Relaxed structures: I-42m Cu2CdSiTe4(103) on F-43m AlSb(110)

2 cells of Cu2CdSiTe4(103) on 5 of AlSb(110), with [010] along [001]; the film is strained by +0.8% and −0.1% in the plane and −0.3% along its normal. The learned potential PET-MAD placed the film on the substrate, for up to three pairs of terminations. DFT then relaxed up to 6 Å on each side of the interface, with the rest of the substrate held and the rest of the film rigid, and the same atoms of each slab alone.

The interface (55 Al, 14 Cd, 28 Cu, 55 Sb, 14 Si and 56 Te atoms), relaxed in r2SCAN+rVV10:
222
Lattice="0 6.1652 0 -21.7972 0 0 0 0 60.48" pbc="T T F"
Sb -19.622 1.735 7.252
Sb -15.262 1.735 7.252
Sb -10.903 1.735 7.252
Sb -6.543 1.735 7.252
Sb -2.184 1.735 7.252
Al -17.445 0.486 8.062
Al -13.085 0.486 8.062
Al -8.726 0.486 8.062
Al -4.366 0.486 8.062
Al -0.007 0.486 8.062
Al -19.615 3.056 9.58
Al -15.256 3.056 9.58
Al -10.896 3.056 9.58
Al -6.537 3.056 9.58
Al -2.177 3.056 9.58
Sb -17.436 4.606 9.719
Sb -13.076 4.606 9.719
Sb -8.717 4.606 9.719
Sb -4.357 4.606 9.719
Sb 0.002 4.606 9.719
Sb -19.616 1.57 11.833
Sb -15.257 1.57 11.833
Sb -10.897 1.57 11.833
Sb -6.538 1.57 11.833
Sb -2.178 1.57 11.833
Al -17.439 0.02 11.878
Al -13.079 0.02 11.878
Al -8.72 0.02 11.878
Al -4.36 0.02 11.878
Al -0.001 0.02 11.878
Al -19.617 3.083 14.035
Al -15.258 3.083 14.035
Al -10.899 3.083 14.035
Al -6.539 3.083 14.035
Al -2.18 3.083 14.035
Sb -17.438 4.624 14.035
Sb -13.078 4.624 14.035
Sb -8.719 4.624 14.035
Sb -4.359 4.624 14.035
Sb 0 4.624 14.035
Al -17.438 0 16.215
Al -13.078 0 16.215
Al -8.719 0 16.215
Al -4.359 0 16.215
Al 0 0 16.215
Sb -19.617 1.541 16.215
Sb -15.258 1.541 16.215
Sb -10.899 1.541 16.215
Sb -6.539 1.541 16.215
Sb -2.18 1.541 16.215
Al -19.617 3.083 18.395
Al -15.258 3.083 18.395
Al -10.899 3.083 18.395
Al -6.539 3.083 18.395
Al -2.18 3.083 18.395
Sb -17.438 4.624 18.395
Sb -13.078 4.624 18.395
Sb -8.719 4.624 18.395
Sb -4.359 4.624 18.395
Sb 0 4.624 18.395
Al -17.438 0 20.574
Al -13.078 0 20.574
Al -8.719 0 20.574
Al -4.359 0 20.574
Al 0 0 20.574
Sb -19.617 1.541 20.574
Sb -15.258 1.541 20.574
Sb -10.899 1.541 20.574
Sb -6.539 1.541 20.574
Sb -2.18 1.541 20.574
Al -19.617 3.083 22.754
Al -15.258 3.083 22.754
Al -10.899 3.083 22.754
Al -6.539 3.083 22.754
Al -2.18 3.083 22.754
Sb -17.438 4.624 22.754
Sb -13.078 4.624 22.754
Sb -8.719 4.624 22.754
Sb -4.359 4.624 22.754
Sb 0 4.624 22.754
Sb -2.191 1.461 24.841
Al -21.756 0.005 24.894
Al -17.4 0.035 24.882
Sb -19.583 1.546 24.902
Sb -6.586 1.52 24.918
Al -13.048 0.002 24.961
Sb -15.214 1.565 24.957
Sb -10.907 1.587 24.998
Al -8.774 6.138 24.993
Al -4.403 6.13 24.965
Al -2.154 3.047 26.935
Sb -21.742 4.514 26.985
Sb -17.392 4.661 27.03
Al -19.524 3.035 27.104
Al -6.63 3.081 27.079
Al -15.198 3.181 27.099
Sb -4.358 4.503 27.113
Sb -13.043 4.725 27.233
Al -10.951 3.027 27.287
Sb -8.804 4.635 27.261
Al -21.715 0.381 28.604
Sb -6.648 1.189 28.979
Al -17.474 0.146 29.104
Sb -2.116 1.647 29.135
Al -4.218 6.156 29.185
Sb -15.259 1.688 29.329
Al -13.053 0.134 29.447
Sb -19.599 1.675 29.37
Al -8.983 6.148 29.54
Sb -10.961 1.759 29.662
Te -5.601 2.608 31.11
Te -17.578 4.661 31.168
Si -15.402 3.352 31.366
Si -4.239 0.444 31.667
Te -13.296 4.813 31.722
Cu -11.17 3.233 31.788
Te -9.314 5.07 32.027
Te -2.259 1.857 32.402
Te -20.012 2.254 32.698
Cu -0.154 0.768 33.103
Cd -17.894 0.485 33.239
Cd -7.235 3.629 33.19
Te -15.541 2.044 33.546
Te -4.898 5.261 33.717
Cu -13.618 0.312 33.756
Te -11.559 1.85 34.001
Cu -2.962 3.645 34.057
Te -0.675 4.85 34.282
Si -9.566 0.338 34.626
Si -20.385 3.5 34.845
Te -7.61 1.882 35.327
Te -18.356 4.922 35.427
Cu -16.215 3.487 35.591
Cu -5.462 0.558 35.72
Te -14.308 5.183 35.938
Te -3.474 2.103 36.017
Cd -12.069 3.437 36.344
Cd -1.219 0.433 36.43
Te -20.79 2.114 36.887
Te -9.891 5.196 36.887
Cu -18.878 0.443 37.26
Cu -7.979 3.526 37.26
Te -16.739 1.836 37.501
Te -5.84 4.918 37.501
Si -14.7 0.429 38.084
Si -3.801 3.512 38.084
Te -12.672 1.857 38.665
Te -1.774 4.94 38.665
Cu -10.546 0.444 38.919
Cu -21.445 3.527 38.919
Te -8.625 2.098 39.286
Te -19.523 5.181 39.286
Cd -6.372 0.431 39.723
Cd -17.271 3.514 39.723
Te -4.137 2.114 40.183
Te -15.036 5.196 40.183
Cu -2.225 0.443 40.555
Cu -13.124 3.526 40.555
Te -0.086 1.836 40.797
Te -10.985 4.918 40.797
Si -19.845 0.429 41.379
Si -8.946 3.512 41.379
Te -17.817 1.857 41.96
Te -6.918 4.94 41.96
Cu -15.691 0.444 42.214
Cu -4.792 3.527 42.214
Te -13.769 2.098 42.581
Te -2.871 5.181 42.581
Cd -11.517 0.431 43.018
Cd -0.618 3.514 43.018
Te -9.281 2.114 43.478
Te -20.18 5.196 43.478
Cu -7.37 0.443 43.85
Cu -18.268 3.526 43.85
Te -5.231 1.836 44.092
Te -16.13 4.918 44.092
Si -3.192 0.429 44.674
Si -14.091 3.512 44.674
Te -1.164 1.857 45.255
Te -12.063 4.94 45.255
Cu -20.835 0.444 45.509
Cu -9.937 3.527 45.509
Te -18.914 2.098 45.876
Te -8.015 5.181 45.876
Cd -16.661 0.431 46.313
Cd -5.763 3.514 46.313
Te -14.426 2.114 46.773
Te -3.527 5.196 46.773
Cu -12.514 0.443 47.146
Cu -1.616 3.526 47.146
Te -10.376 1.836 47.387
Te -21.274 4.918 47.387
Si -8.336 0.429 47.969
Si -19.235 3.512 47.969
Te -6.314 1.857 48.516
Te -17.212 4.939 48.516
Cu -4.207 0.424 48.832
Cu -15.105 3.507 48.832
Te -2.289 2.105 49.175
Te -13.187 5.188 49.175
Cd -0.034 0.439 49.645
Cd -10.933 3.521 49.645
Te -19.487 2.012 50.006
Te -8.588 5.095 50.006
Cu -17.672 0.156 50.636
Cu -6.774 3.239 50.636
Te -15.593 1.816 50.692
Te -4.694 4.899 50.692
Si -13.461 0.508 51.248
Si -2.562 3.591 51.248
Cu -8.662 0.908 51.512
Cu -19.561 3.99 51.512
Te -11.245 1.662 51.798
Te -0.347 4.744 51.798
Cd -5.31 1.05 52.234
Cd -16.208 4.132 52.234
Cu -1.539 0.545 52.573
Cu -12.438 3.628 52.573
Te -7.521 2.503 52.965
Te -18.419 5.586 52.965
Te -3.003 2.311 53.369
Te -13.902 5.393 53.369

The strained slab of I-42m Cu2CdSiTe4(103) alone (14 Cd, 28 Cu, 14 Si and 56 Te atoms), relaxed in r2SCAN+rVV10:
112
Lattice="0 6.1652 0 -21.7972 0 0 0 0 35.84" pbc="T T F"
Te -6.439 1.747 6.711
Te -17.337 4.829 6.711
Te -2.349 1.899 7.555
Te -13.248 4.981 7.555
Si -4.532 0.843 7.854
Si -15.43 3.926 7.854
Te -20.165 2.179 8.344
Te -9.267 5.262 8.344
Cu -0.431 0.79 8.72
Cu -11.33 3.873 8.72
Cd -18.03 0.434 8.83
Cd -7.131 3.516 8.83
Te -15.617 1.963 9.357
Te -4.718 5.046 9.357
Cu -13.679 0.255 9.647
Cu -2.781 3.338 9.647
Te -11.619 1.742 9.965
Te -0.72 4.824 9.965
Si -9.534 0.362 10.506
Si -20.433 3.445 10.506
Te -7.518 1.808 11.088
Te -18.417 4.891 11.088
Cu -5.416 0.363 11.345
Cu -16.314 3.445 11.345
Te -3.479 2.01 11.732
Te -14.378 5.093 11.732
Cd -1.214 0.362 12.164
Cd -12.112 3.444 12.163
Te -20.791 2.052 12.618
Te -9.893 5.134 12.618
Cu -18.88 0.381 12.991
Cu -7.981 3.464 12.991
Te -16.741 1.774 13.232
Te -5.842 4.856 13.232
Si -14.702 0.367 13.814
Si -3.803 3.45 13.814
Te -12.674 1.795 14.395
Te -1.775 4.878 14.395
Cu -10.548 0.382 14.65
Cu -21.447 3.465 14.65
Te -8.626 2.036 15.017
Te -19.525 5.119 15.017
Cd -6.374 0.369 15.454
Cd -17.273 3.452 15.454
Te -4.138 2.052 15.913
Te -15.037 5.134 15.913
Cu -2.227 0.381 16.286
Cu -13.125 3.464 16.286
Te -0.088 1.774 16.527
Te -10.987 4.856 16.527
Si -19.846 0.367 17.11
Si -8.948 3.45 17.11
Te -17.819 1.795 17.691
Te -6.92 4.878 17.691
Cu -15.693 0.382 17.945
Cu -4.794 3.465 17.945
Te -13.771 2.036 18.312
Te -2.872 5.119 18.312
Cd -11.518 0.369 18.749
Cd -0.62 3.452 18.749
Te -9.283 2.052 19.209
Te -20.182 5.134 19.209
Cu -7.371 0.381 19.581
Cu -18.27 3.464 19.581
Te -5.233 1.774 19.823
Te -16.131 4.856 19.823
Si -3.193 0.367 20.405
Si -14.092 3.45 20.405
Te -1.166 1.795 20.986
Te -12.065 4.878 20.986
Cu -20.837 0.382 21.24
Cu -9.938 3.465 21.24
Te -18.915 2.036 21.607
Te -8.017 5.119 21.607
Cd -16.663 0.369 22.044
Cd -5.764 3.452 22.044
Te -14.428 2.052 22.504
Te -3.529 5.134 22.504
Cu -12.516 0.381 22.876
Cu -1.617 3.464 22.876
Te -10.377 1.774 23.118
Te -21.276 4.856 23.118
Si -8.338 0.367 23.7
Si -19.237 3.45 23.7
Te -6.315 1.795 24.247
Te -17.214 4.877 24.247
Cu -4.208 0.362 24.563
Cu -15.107 3.445 24.563
Te -2.29 2.043 24.906
Te -13.189 5.125 24.906
Cd -0.036 0.377 25.376
Cd -10.935 3.459 25.376
Te -19.489 1.95 25.737
Te -8.59 5.032 25.737
Cu -17.674 0.094 26.366
Te -15.595 1.754 26.423
Cu -6.775 3.176 26.366
Te -4.696 4.837 26.423
Si -13.463 0.446 26.979
Si -2.564 3.529 26.979
Cu -8.664 0.846 27.243
Cu -19.562 3.928 27.243
Te -11.247 1.6 27.529
Te -0.348 4.682 27.529
Cd -5.311 0.987 27.965
Cd -16.21 4.07 27.965
Cu -1.541 0.483 28.303
Cu -12.439 3.566 28.303
Te -7.522 2.441 28.696
Te -18.421 5.524 28.696
Te -3.005 2.249 29.1
Te -13.903 5.331 29.1

The interface (55 Al, 14 Cd, 28 Cu, 55 Sb, 14 Si and 56 Te atoms), relaxed in r2SCAN+rVV10:
222
Lattice="0 6.1652 0 -21.7972 0 0 0 0 60.48" pbc="T T F"
Sb -19.622 1.735 7.086
Sb -15.262 1.735 7.086
Sb -10.903 1.735 7.086
Sb -6.543 1.735 7.086
Sb -2.184 1.735 7.086
Al -17.445 0.486 7.896
Al -13.085 0.486 7.896
Al -8.726 0.486 7.896
Al -4.366 0.486 7.896
Al -0.007 0.486 7.896
Al -19.615 3.056 9.413
Al -15.256 3.056 9.413
Al -10.896 3.056 9.413
Al -6.537 3.056 9.413
Al -2.177 3.056 9.413
Sb -17.436 4.606 9.552
Sb -13.076 4.606 9.552
Sb -8.717 4.606 9.552
Sb -4.357 4.606 9.552
Sb 0.002 4.606 9.552
Al -17.439 0.02 11.711
Al -13.079 0.02 11.711
Al -8.72 0.02 11.711
Al -4.36 0.02 11.711
Al -0.001 0.02 11.711
Sb -19.616 1.57 11.666
Sb -15.257 1.57 11.666
Sb -10.897 1.57 11.666
Sb -6.538 1.57 11.666
Sb -2.178 1.57 11.666
Al -19.617 3.083 13.869
Al -15.258 3.083 13.869
Al -10.899 3.083 13.869
Al -6.539 3.083 13.869
Al -2.18 3.083 13.869
Sb -17.438 4.624 13.869
Sb -13.078 4.624 13.869
Sb -8.719 4.624 13.869
Sb -4.359 4.624 13.869
Sb 0 4.624 13.869
Al -17.438 0 16.048
Al -13.078 0 16.048
Al -8.719 0 16.048
Al -4.359 0 16.048
Al 0 0 16.048
Sb -19.617 1.541 16.048
Sb -15.258 1.541 16.048
Sb -10.899 1.541 16.048
Sb -6.539 1.541 16.048
Sb -2.18 1.541 16.048
Al -19.617 3.083 18.228
Al -15.258 3.083 18.228
Al -10.899 3.083 18.228
Al -6.539 3.083 18.228
Al -2.18 3.083 18.228
Sb -17.438 4.624 18.228
Sb -13.078 4.624 18.228
Sb -8.719 4.624 18.228
Sb -4.359 4.624 18.228
Sb 0 4.624 18.228
Al -17.438 0 20.408
Al -13.078 0 20.408
Al -8.719 0 20.408
Al -4.359 0 20.408
Al 0 0 20.408
Sb -19.617 1.541 20.408
Sb -15.258 1.541 20.408
Sb -10.899 1.541 20.408
Sb -6.539 1.541 20.408
Sb -2.18 1.541 20.408
Al -19.617 3.083 22.587
Al -15.258 3.083 22.587
Al -10.899 3.083 22.587
Al -6.539 3.083 22.587
Al -2.18 3.083 22.587
Sb -17.438 4.624 22.587
Sb -13.078 4.624 22.587
Sb -8.719 4.624 22.587
Sb -4.359 4.624 22.587
Sb 0 4.624 22.587
Al -17.417 0.01 24.72
Al -0.013 0.048 24.711
Sb -19.602 1.511 24.679
Sb -15.22 1.511 24.7
Al -13.018 0.004 24.761
Sb -10.843 1.541 24.785
Sb -2.233 1.537 24.766
Al -8.696 6.1 24.847
Al -4.428 6.156 24.784
Sb -6.575 1.56 24.857
Al -19.573 3.042 26.82
Al -15.188 3.108 26.802
Al -2.18 3.263 26.821
Sb -21.721 4.613 26.799
Sb -17.403 4.576 26.842
Sb -13.006 4.601 26.925
Al -10.844 3.033 27.009
Sb -4.474 4.59 26.987
Sb -8.684 4.603 27.129
Al -6.569 2.953 27.189
Al -17.502 0.442 28.481
Sb -2.085 1.355 28.607
Al -4.437 0.235 28.903
Al -13.149 0.1 28.991
Sb -15.257 1.666 28.981
Al -21.642 6.038 29.015
Sb -19.667 1.696 29.07
Sb -10.915 1.498 29.182
Al -8.754 6.102 29.394
Sb -6.679 1.653 29.657
Cu -14.987 2.962 31.067
Cu -4.851 0.727 31.279
Te -13.385 4.82 31.274
Cd -11.021 3.095 31.445
Te -2.492 1.681 31.523
Cd -21.79 5.75 31.572
Te -8.818 4.81 31.736
Cu -6.907 2.981 31.928
Te -20.06 1.851 32.208
Te -5.046 4.659 32.584
Te -15.856 1.496 32.886
Cu -18.159 0.532 33.018
Si -13.714 0.184 33.34
Si -2.927 3.392 33.339
Te -11.605 1.526 33.78
Cu -9.475 0.017 33.872
Te -0.884 4.707 34.002
Cu -20.628 3.216 34.24
Te -7.691 1.848 34.304
Te -18.618 4.767 34.536
Cd -5.562 0.117 34.868
Cd -16.279 3.296 35.019
Te -3.328 1.832 35.345
Te -13.977 4.864 35.384
Cu -12.055 3.165 35.714
Cu -1.384 0.255 35.809
Te -9.986 4.661 35.923
Te -20.976 1.502 36.056
Si -18.898 0.116 36.556
Si -7.999 3.199 36.556
Te -16.87 1.544 37.137
Te -5.972 4.627 37.137
Cu -14.744 0.131 37.391
Cu -3.846 3.214 37.391
Te -12.822 1.785 37.758
Te -1.924 4.868 37.758
Cd -10.57 0.118 38.195
Cd -21.469 3.201 38.195
Te -8.335 1.801 38.655
Te -19.233 4.883 38.655
Cu -6.423 0.13 39.028
Cu -17.322 3.213 39.028
Te -4.284 1.523 39.269
Te -15.183 4.605 39.269
Si -2.245 0.116 39.851
Si -13.144 3.199 39.851
Te -0.218 1.544 40.432
Te -11.116 4.627 40.432
Cu -19.889 0.131 40.686
Cu -8.99 3.214 40.686
Te -17.967 1.785 41.053
Te -7.069 4.868 41.053
Cd -15.715 0.118 41.491
Cd -4.816 3.201 41.491
Te -13.479 1.801 41.95
Te -2.581 4.883 41.95
Cu -11.568 0.13 42.323
Cu -0.669 3.213 42.323
Te -9.429 1.523 42.564
Te -20.328 4.605 42.564
Si -7.39 0.116 43.146
Si -18.288 3.199 43.146
Te -5.362 1.544 43.727
Te -16.261 4.627 43.727
Cu -3.236 0.131 43.982
Cu -14.135 3.214 43.982
Te -1.314 1.785 44.349
Te -12.213 4.868 44.349
Cd -20.859 0.118 44.786
Cd -9.961 3.201 44.786
Te -18.624 1.801 45.245
Te -7.725 4.883 45.245
Cu -16.712 0.13 45.618
Cu -5.814 3.213 45.618
Te -14.573 1.523 45.859
Te -3.675 4.605 45.859
Si -12.534 0.116 46.442
Si -1.636 3.199 46.442
Te -10.507 1.544 47.023
Te -21.405 4.627 47.023
Cu -8.381 0.131 47.277
Cu -19.279 3.214 47.277
Te -6.459 1.785 47.644
Te -17.358 4.868 47.644
Cd -4.207 0.118 48.081
Cd -15.105 3.201 48.081
Te -1.963 1.774 48.526
Te -12.862 4.856 48.526
Cu -0.041 0.122 48.922
Cu -10.939 3.204 48.922
Te -19.725 1.554 49.174
Te -8.827 4.637 49.174
Si -17.704 0.119 49.743
Si -6.806 3.201 49.743
Te -15.621 1.489 50.265
Te -4.722 4.571 50.265
Cu -2.664 3.076 50.629
Cu -13.562 6.159 50.629
Te -11.623 1.706 50.902
Te -0.725 4.788 50.902
Cd -9.204 0.186 51.435
Cd -20.103 3.269 51.435
Cu -5.032 0.538 51.516
Cu -15.93 3.621 51.516
Te -7.077 1.956 51.906
Te -17.976 5.039 51.906
Si -0.935 0.575 52.413
Si -11.834 3.658 52.413
Te -3.112 1.637 52.717
Te -14.01 4.72 52.717
Te -20.797 1.46 53.527
Te -9.898 4.542 53.527

The strained slab of I-42m Cu2CdSiTe4(103) alone (14 Cd, 28 Cu, 14 Si and 56 Te atoms), relaxed in r2SCAN+rVV10:
112
Lattice="0 6.1652 0 -21.7972 0 0 0 0 35.84" pbc="T T F"
Te -2.45 1.954 6.732
Te -13.348 5.037 6.732
Te -19.745 2.128 7.147
Te -8.846 5.211 7.147
Cu -3.93 0.207 7.513
Cu -14.829 3.289 7.513
Cd -0.148 0.691 7.875
Cd -11.046 3.774 7.875
Te -15.998 1.323 8.296
Te -5.1 4.406 8.296
Cu -18.54 0.569 8.585
Cu -7.641 3.652 8.585
Si -13.77 0.169 8.861
Si -2.872 3.251 8.86
Te -11.644 1.478 9.426
Te -0.746 4.561 9.426
Cu -20.467 2.906 9.464
Cu -9.568 5.989 9.464
Te -7.754 1.673 10.079
Te -18.652 4.755 10.079
Cd -5.401 0.099 10.454
Cd -16.3 3.182 10.454
Te -3.15 1.769 10.935
Te -14.048 4.852 10.935
Cu -1.241 0.08 11.291
Cu -12.14 3.163 11.291
Te -20.925 1.51 11.564
Te -10.027 4.593 11.564
Si -18.89 0.088 12.133
Si -7.991 3.171 12.133
Te -16.862 1.516 12.714
Te -5.963 4.598 12.714
Cu -14.736 0.103 12.968
Cu -3.837 3.186 12.968
Te -12.814 1.757 13.335
Te -1.915 4.84 13.335
Cd -10.562 0.09 13.772
Cd -21.46 3.172 13.772
Te -8.326 1.773 14.232
Te -19.225 4.855 14.232
Cu -6.415 0.102 14.604
Cu -17.313 3.185 14.604
Te -4.276 1.494 14.846
Te -15.175 4.577 14.846
Si -2.237 0.088 15.428
Si -13.136 3.171 15.428
Te -0.209 1.516 16.009
Te -11.108 4.598 16.009
Cu -19.881 0.103 16.263
Cu -8.982 3.186 16.263
Te -17.959 1.757 16.63
Te -7.06 4.84 16.63
Cd -15.706 0.09 17.068
Cd -4.808 3.172 17.068
Te -13.471 1.773 17.527
Te -2.572 4.855 17.527
Cu -11.559 0.102 17.9
Cu -0.661 3.185 17.9
Te -9.421 1.494 18.141
Te -20.319 4.577 18.141
Si -7.381 0.088 18.723
Si -18.28 3.171 18.723
Te -5.354 1.516 19.304
Te -16.252 4.598 19.304
Cu -3.228 0.103 19.559
Cu -14.126 3.186 19.559
Te -1.306 1.757 19.926
Te -12.205 4.84 19.926
Cd -20.851 0.09 20.363
Cd -9.952 3.172 20.363
Te -18.616 1.773 20.822
Te -7.717 4.855 20.822
Cu -16.704 0.102 21.195
Cu -5.805 3.185 21.195
Te -14.565 1.494 21.437
Te -3.666 4.577 21.437
Si -12.526 0.088 22.018
Si -1.627 3.171 22.018
Te -10.498 1.516 22.6
Te -21.397 4.598 22.6
Cu -8.372 0.103 22.854
Cu -19.271 3.186 22.854
Te -6.45 1.757 23.221
Te -17.349 4.84 23.221
Cd -4.198 0.09 23.658
Cd -15.097 3.172 23.658
Te -1.955 1.746 24.103
Te -12.853 4.828 24.103
Cu -0.032 0.094 24.499
Cu -10.931 3.176 24.499
Te -19.717 1.526 24.751
Te -8.818 4.608 24.751
Si -17.696 0.091 25.32
Si -6.797 3.173 25.32
Te -15.612 1.461 25.842
Te -4.714 4.543 25.842
Cu -2.655 3.048 26.206
Cu -13.554 6.13 26.206
Te -11.615 1.677 26.479
Te -0.716 4.76 26.479
Cd -9.196 0.158 27.012
Cd -20.094 3.241 27.012
Cu -5.023 0.51 27.093
Cu -15.922 3.592 27.093
Te -7.069 1.928 27.483
Te -17.967 5.01 27.483
Si -0.927 0.547 27.991
Si -11.825 3.629 27.991
Te -3.103 1.609 28.294
Te -14.002 4.692 28.294
Te -20.788 1.431 29.104
Te -9.89 4.514 29.104
